Relaxed structures from a DFT study of atomic F adsorbed on Rh(111) precovered with 11.9 O per nm²

They can include metastable forms and reference structures, such as a clean host or a free molecule. Learned potentials proposed many of the starting structures, and made any amorphous part.

A slab (FO12Rh64), relaxed in rev-vdW-DF2 with the first 32 atoms held:
77
Lattice="10.7803 0 0 -5.3901 9.336 0 0 0 22.5" pbc="T T F"
Rh 0 1.556 6
Rh 2.695 1.556 6
Rh 5.39 1.556 6
Rh 8.085 1.556 6
Rh -1.347 3.89 6
Rh 1.347 3.89 6
Rh 4.043 3.89 6
Rh 6.738 3.89 6
Rh -2.695 6.224 6
Rh 0 6.224 6
Rh 2.695 6.224 6
Rh 5.39 6.224 6
Rh -4.043 8.558 6
Rh -1.348 8.558 6
Rh 1.348 8.558 6
Rh 4.043 8.558 6
Rh 1.347 0.778 8.2
Rh 4.043 0.778 8.2
Rh 6.738 0.778 8.2
Rh 9.433 0.778 8.2
Rh 0 3.112 8.2
Rh 2.695 3.112 8.2
Rh 5.39 3.112 8.2
Rh 8.085 3.112 8.2
Rh -1.347 5.446 8.2
Rh 1.347 5.446 8.2
Rh 4.043 5.446 8.2
Rh 6.738 5.446 8.2
Rh -2.695 7.78 8.2
Rh 0 7.78 8.2
Rh 2.695 7.78 8.2
Rh 5.39 7.78 8.2
Rh 0.002 4.668 10.344
Rh -1.35 7.003 10.344
Rh 1.349 7 10.344
Rh 0.001 -0.001 10.421
Rh 2.69 0.001 10.37
Rh 5.391 0.014 10.385
Rh -1.344 2.331 10.373
Rh 1.349 2.329 10.371
Rh 4.052 2.336 10.389
Rh 6.733 2.337 10.389
Rh 2.714 4.657 10.385
Rh 5.393 4.659 10.389
Rh 8.074 4.661 10.385
Rh 4.048 7.003 10.371
Rh 6.734 7.006 10.37
Rh 2.699 9.334 10.373
Rh -0.005 6.227 12.482
Rh 2.701 1.566 12.582
Rh 8.065 1.568 12.574
Rh -1.332 3.933 12.58
Rh 1.319 3.924 12.584
Rh -2.661 6.227 12.584
Rh 2.651 6.232 12.584
Rh 5.385 6.214 12.582
Rh -1.333 8.527 12.584
Rh 1.318 8.523 12.58
Rh 5.38 1.51 12.818
Rh -0.012 1.596 12.823
Rh 3.981 3.926 12.823
Rh 6.772 3.922 12.819
Rh -4.016 8.543 12.814
Rh 4.002 8.548 12.822
O 1.446 0.842 13.92
O 9.315 0.846 13.923
O 3.939 2.286 13.93
O 6.827 2.282 13.924
O -0.009 3.263 13.888
O -2.56 4.752 13.886
O 2.536 4.76 13.889
O 5.38 4.782 13.93
O -2.576 7.711 13.887
O 2.56 7.712 13.888
O 5.384 7.663 13.92
O -0.005 9.177 13.886
F -0.01 6.231 14.404

A slab (FO12Rh64), relaxed in rev-vdW-DF2 with the first 32 atoms held:
77
Lattice="10.7803 0 0 -5.3901 9.336 0 0 0 22.5" pbc="T T F"
Rh 0 1.556 6
Rh 2.695 1.556 6
Rh 5.39 1.556 6
Rh 8.085 1.556 6
Rh -1.347 3.89 6
Rh 1.347 3.89 6
Rh 4.043 3.89 6
Rh 6.738 3.89 6
Rh -2.695 6.224 6
Rh 0 6.224 6
Rh 2.695 6.224 6
Rh 5.39 6.224 6
Rh -4.043 8.558 6
Rh -1.348 8.558 6
Rh 1.348 8.558 6
Rh 4.043 8.558 6
Rh 1.347 0.778 8.2
Rh 4.043 0.778 8.2
Rh 6.738 0.778 8.2
Rh 9.433 0.778 8.2
Rh 0 3.112 8.2
Rh 2.695 3.112 8.2
Rh 5.39 3.112 8.2
Rh 8.085 3.112 8.2
Rh -1.347 5.446 8.2
Rh 1.347 5.446 8.2
Rh 4.043 5.446 8.2
Rh 6.738 5.446 8.2
Rh -2.695 7.78 8.2
Rh 0 7.78 8.2
Rh 2.695 7.78 8.2
Rh 5.39 7.78 8.2
Rh -2.691 4.668 10.339
Rh 4.045 7.011 10.345
Rh 2.702 9.334 10.348
Rh 0.004 0 10.419
Rh 2.688 0.003 10.376
Rh 1.347 2.323 10.375
Rh 4.044 2.331 10.378
Rh 6.743 2.335 10.382
Rh 9.432 2.329 10.391
Rh 0.009 4.669 10.376
Rh 2.695 4.665 10.382
Rh 5.395 4.669 10.38
Rh -4.043 7.004 10.385
Rh -1.342 7.006 10.38
Rh 1.346 7.001 10.385
Rh 0 9.332 10.378
Rh 0.013 6.24 12.542
Rh 8.068 1.561 12.61
Rh 1.306 3.949 12.607
Rh 6.806 3.934 12.598
Rh -1.399 3.951 12.595
Rh -2.675 6.163 12.597
Rh 2.638 6.203 12.618
Rh 5.379 6.213 12.616
Rh -1.321 8.51 12.604
Rh 1.298 8.524 12.613
Rh 5.396 1.566 12.689
Rh 4.048 3.9 12.687
Rh -0.035 1.608 12.772
Rh 2.684 1.56 12.752
Rh -4.021 8.518 12.76
Rh 4.009 8.547 12.883
O 6.742 0.744 13.827
O 5.487 3.173 13.839
O 4.014 5.471 13.834
O 4.085 0.692 13.858
O 1.332 0.776 13.907
O 9.345 0.882 13.923
O 2.634 3.205 13.858
O -0.066 3.283 13.86
O -2.699 4.679 13.931
O -2.584 7.655 13.855
O 2.526 7.688 13.89
O 5.434 7.664 13.918
F -0.041 6.21 14.469

A slab (FO12Rh64), relaxed in rev-vdW-DF2 with the first 32 atoms held:
77
Lattice="10.7803 0 0 -5.3901 9.336 0 0 0 22.5" pbc="T T F"
Rh 0 1.556 6
Rh 2.695 1.556 6
Rh 5.39 1.556 6
Rh 8.085 1.556 6
Rh -1.347 3.89 6
Rh 1.347 3.89 6
Rh 4.043 3.89 6
Rh 6.738 3.89 6
Rh -2.695 6.224 6
Rh 0 6.224 6
Rh 2.695 6.224 6
Rh 5.39 6.224 6
Rh -4.043 8.558 6
Rh -1.348 8.558 6
Rh 1.348 8.558 6
Rh 4.043 8.558 6
Rh 1.347 0.778 8.2
Rh 4.043 0.778 8.2
Rh 6.738 0.778 8.2
Rh 9.433 0.778 8.2
Rh 0 3.112 8.2
Rh 2.695 3.112 8.2
Rh 5.39 3.112 8.2
Rh 8.085 3.112 8.2
Rh -1.347 5.446 8.2
Rh 1.347 5.446 8.2
Rh 4.043 5.446 8.2
Rh 6.738 5.446 8.2
Rh -2.695 7.78 8.2
Rh 0 7.78 8.2
Rh 2.695 7.78 8.2
Rh 5.39 7.78 8.2
Rh 2.705 0.005 10.374
Rh 5.386 0.004 10.371
Rh -1.343 2.33 10.353
Rh 1.355 2.343 10.373
Rh 4.045 2.329 10.419
Rh 6.73 2.332 10.375
Rh 0.005 4.66 10.377
Rh 2.706 4.66 10.353
Rh 5.394 4.653 10.385
Rh 8.08 4.669 10.369
Rh -4.039 7.002 10.383
Rh -1.344 7 10.376
Rh 1.359 7.001 10.364
Rh 4.048 6.998 10.389
Rh 2.704 9.328 10.381
Rh 5.391 9.321 10.361
Rh -0.046 1.546 12.513
Rh 8.162 1.524 12.589
Rh -1.292 3.813 12.595
Rh 1.306 3.889 12.629
Rh 2.706 6.28 12.603
Rh 5.377 6.279 12.605
Rh 1.397 8.539 12.582
Rh -4.138 8.571 12.607
Rh 4.033 8.558 12.564
Rh -2.713 6.218 12.701
Rh 0.009 6.228 12.654
Rh -1.368 8.567 12.744
Rh 5.415 1.548 12.776
Rh 2.623 1.561 12.783
Rh 4.018 3.931 12.838
Rh 6.771 3.871 12.798
O 6.901 0.699 13.836
O -1.313 5.359 13.815
O 1.38 5.468 13.82
O 0.088 7.78 13.842
O 1.112 0.782 13.866
O 4.019 0.772 13.918
O 8.251 3.003 13.881
O 2.557 3.143 13.924
O 6.682 5.522 13.876
O 4.035 5.632 13.877
O -2.816 7.809 13.853
O 5.405 3.105 13.956
F 4.043 8.578 14.493

A slab (FO12Rh64), relaxed in rev-vdW-DF2 with the first 32 atoms held:
77
Lattice="10.7803 0 0 -5.3901 9.336 0 0 0 22.5" pbc="T T F"
Rh 0 1.556 6
Rh 2.695 1.556 6
Rh 5.39 1.556 6
Rh 8.085 1.556 6
Rh -1.347 3.89 6
Rh 1.347 3.89 6
Rh 4.043 3.89 6
Rh 6.738 3.89 6
Rh -2.695 6.224 6
Rh 0 6.224 6
Rh 2.695 6.224 6
Rh 5.39 6.224 6
Rh -4.043 8.558 6
Rh -1.348 8.558 6
Rh 1.348 8.558 6
Rh 4.043 8.558 6
Rh 1.347 0.778 8.2
Rh 4.043 0.778 8.2
Rh 6.738 0.778 8.2
Rh 9.433 0.778 8.2
Rh 0 3.112 8.2
Rh 2.695 3.112 8.2
Rh 5.39 3.112 8.2
Rh 8.085 3.112 8.2
Rh -1.347 5.446 8.2
Rh 1.347 5.446 8.2
Rh 4.043 5.446 8.2
Rh 6.738 5.446 8.2
Rh -2.695 7.78 8.2
Rh 0 7.78 8.2
Rh 2.695 7.78 8.2
Rh 5.39 7.78 8.2
Rh 8.086 0.002 10.308
Rh 0.004 0.002 10.374
Rh 2.698 0.001 10.378
Rh 5.388 -0.001 10.38
Rh -1.342 2.328 10.377
Rh 1.339 2.327 10.401
Rh 4.042 2.334 10.395
Rh 6.752 2.326 10.389
Rh -2.696 4.675 10.369
Rh 0.004 4.668 10.377
Rh 2.697 4.665 10.396
Rh 5.385 4.665 10.373
Rh -4.033 6.996 10.369
Rh -1.349 6.999 10.373
Rh 1.348 7.001 10.383
Rh 4.043 7.015 10.39
Rh 0.001 1.564 12.613
Rh 8.082 1.574 12.564
Rh -1.431 3.89 12.579
Rh 6.784 3.923 12.586
Rh -0.056 6.273 12.587
Rh 5.439 6.254 12.584
Rh -4.086 8.499 12.581
Rh -1.336 8.498 12.593
Rh 1.358 8.567 12.602
Rh 4.05 8.554 12.574
Rh 5.376 1.558 12.74
Rh 4.065 3.911 12.749
Rh 2.681 6.222 12.749
Rh 2.684 1.503 12.769
Rh 1.285 3.92 12.774
Rh -2.695 6.231 12.966
O 1.272 0.666 13.847
O 6.801 0.788 13.816
O -0.145 3.111 13.847
O 2.728 7.838 13.825
O 4.052 0.652 13.88
O 2.683 3.113 13.909
O 5.499 3.168 13.871
O 1.232 5.528 13.881
O 4.143 5.521 13.872
O 8.076 4.511 13.968
O -1.214 7.085 13.977
O 6.589 7.086 13.968
F 9.395 0.755 14.177

A slab (FO12Rh64), relaxed in rev-vdW-DF2 with the first 32 atoms held:
77
Lattice="10.7803 0 0 -5.3901 9.336 0 0 0 22.5" pbc="T T F"
Rh 0 1.556 6
Rh 2.695 1.556 6
Rh 5.39 1.556 6
Rh 8.085 1.556 6
Rh -1.347 3.89 6
Rh 1.347 3.89 6
Rh 4.043 3.89 6
Rh 6.738 3.89 6
Rh -2.695 6.224 6
Rh 0 6.224 6
Rh 2.695 6.224 6
Rh 5.39 6.224 6
Rh -4.043 8.558 6
Rh -1.348 8.558 6
Rh 1.348 8.558 6
Rh 4.043 8.558 6
Rh 1.347 0.778 8.2
Rh 4.043 0.778 8.2
Rh 6.738 0.778 8.2
Rh 9.433 0.778 8.2
Rh 0 3.112 8.2
Rh 2.695 3.112 8.2
Rh 5.39 3.112 8.2
Rh 8.085 3.112 8.2
Rh -1.347 5.446 8.2
Rh 1.347 5.446 8.2
Rh 4.043 5.446 8.2
Rh 6.738 5.446 8.2
Rh -2.695 7.78 8.2
Rh 0 7.78 8.2
Rh 2.695 7.78 8.2
Rh 5.39 7.78 8.2
Rh 2.697 0.001 10.344
Rh 1.338 2.336 10.361
Rh 4.055 2.336 10.363
Rh 6.753 2.341 10.364
Rh 9.422 2.338 10.364
Rh 0.012 4.673 10.371
Rh 2.698 4.669 10.393
Rh 5.378 4.673 10.373
Rh 8.085 4.657 10.366
Rh -1.345 6.996 10.379
Rh 1.35 7.001 10.389
Rh 4.043 7 10.388
Rh 6.738 6.995 10.38
Rh -5.373 9.326 10.402
Rh -0.012 9.328 10.404
Rh 2.696 9.322 10.366
Rh 2.689 1.519 12.495
Rh -0.002 1.562 12.583
Rh 5.376 1.559 12.585
Rh 8.076 1.626 12.63
Rh -1.404 3.875 12.642
Rh 6.778 3.872 12.645
Rh -2.7 6.251 12.561
Rh -3.964 8.657 12.612
Rh -1.439 8.66 12.612
Rh 1.332 3.852 12.748
Rh -0.047 6.219 12.733
Rh 2.686 6.23 12.713
Rh 5.423 6.219 12.731
Rh 1.329 8.597 12.722
Rh 4.044 8.594 12.719
Rh 4.045 3.851 12.75
O 9.447 0.861 13.849
O -0.143 7.876 13.816
O 5.519 7.876 13.817
O 6.709 0.862 13.853
O 2.688 2.897 13.867
O 5.447 3.049 13.862
O -0.069 3.051 13.86
O -1.444 5.444 13.854
O 1.333 5.446 13.89
O 4.044 5.446 13.887
O 6.822 5.444 13.852
O 2.688 7.803 13.88
F -2.699 8.773 14.331

A slab (O12Rh64), relaxed in rev-vdW-DF2 with the first 32 atoms held:
76
Lattice="10.7803 0 0 -5.3901 9.336 0 0 0 22.5" pbc="T T F"
Rh 0 1.556 6
Rh 2.695 1.556 6
Rh 5.39 1.556 6
Rh 8.085 1.556 6
Rh -1.347 3.89 6
Rh 1.347 3.89 6
Rh 4.043 3.89 6
Rh 6.738 3.89 6
Rh -2.695 6.224 6
Rh 0 6.224 6
Rh 2.695 6.224 6
Rh 5.39 6.224 6
Rh -4.043 8.558 6
Rh -1.348 8.558 6
Rh 1.348 8.558 6
Rh 4.043 8.558 6
Rh 1.347 0.778 8.2
Rh 4.043 0.778 8.2
Rh 6.738 0.778 8.2
Rh 9.433 0.778 8.2
Rh 0 3.112 8.2
Rh 2.695 3.112 8.2
Rh 5.39 3.112 8.2
Rh 8.085 3.112 8.2
Rh -1.347 5.446 8.2
Rh 1.347 5.446 8.2
Rh 4.043 5.446 8.2
Rh 6.738 5.446 8.2
Rh -2.695 7.78 8.2
Rh 0 7.78 8.2
Rh 2.695 7.78 8.2
Rh 5.39 7.78 8.2
Rh -2.691 4.668 10.34
Rh 4.048 7.01 10.349
Rh 0.003 0 10.426
Rh 2.685 0.007 10.377
Rh 8.093 -0.001 10.351
Rh 1.348 2.321 10.376
Rh 4.043 2.331 10.377
Rh 6.742 2.335 10.382
Rh 9.432 2.329 10.393
Rh 0.008 4.659 10.361
Rh 2.696 4.665 10.387
Rh 5.395 4.669 10.381
Rh -1.355 7.012 10.364
Rh 1.354 7.005 10.365
Rh 6.734 7.005 10.388
Rh 0 9.332 10.383
Rh 0.014 6.239 12.491
Rh 8.068 1.56 12.608
Rh 6.809 3.935 12.601
Rh -1.393 3.963 12.601
Rh 1.294 3.959 12.613
Rh -2.662 6.163 12.601
Rh 2.623 6.206 12.628
Rh 5.379 6.214 12.617
Rh -1.318 8.495 12.613
Rh 1.29 8.511 12.625
Rh 2.676 1.557 12.744
Rh 5.395 1.568 12.685
Rh 4.049 3.901 12.683
Rh -0.039 1.611 12.78
Rh -4.021 8.515 12.768
Rh 4.003 8.545 12.892
O 6.739 0.743 13.824
O 5.486 3.174 13.837
O 4.01 5.471 13.831
O 4.083 0.693 13.851
O 1.332 0.776 13.911
O 9.339 0.883 13.929
O 2.632 3.205 13.851
O -0.069 3.293 13.877
O -2.697 4.68 13.941
O -2.579 7.648 13.873
O 2.517 7.684 13.913
O 5.432 7.661 13.924
